Relaxed crystal structures

Ba2CaSi4B2O14 (I-42m), relaxed in r2SCAN:
{"group": "I-42m", "cell": {"a": 10.947, "c": 10.296}, "sites": [["Ba", "8i", 0.2048, 0.2048, 0.4991], ["Ca", "4e", 0, 0, 0.2553], ["Si", "16j", 0.0146, 0.2987, 0.7636], ["B", "8f", 0.167, 0, 0], ["O", "8i", 0.0937, 0.0937, 0.0664], ["O", "16j", 0.0029, 0.1969, 0.3455], ["O", "16j", 0.0604, 0.2462, 0.9023], ["O", "16j", 0.1107, 0.3765, 0.2116]]}

SiTeS (P21/c), relaxed in r2SCAN:
{"group": "P2_1/c", "cell": {"a": 7.735, "b": 7.851, "c": 6.756, "beta": 113.59}, "sites": [["Si", "4e", 0.1238, 0.1253, 0.127], ["Te", "4e", 0.2735, 0.1214, 0.5346], ["S", "4e", 0.1788, 0.6188, 0.5207]]}

SiTeS (C2/m), relaxed in r2SCAN:
{"group": "I2/m", "cell": {"a": 11.161, "b": 6.013, "c": 5.881, "beta": 86.5}, "sites": [["Si", "4g", 0, 0.2332, 0], ["S", "4i", 0.0924, 0, 0.2025], ["Te", "4i", 0.8661, 0.5, 0.2261]]}
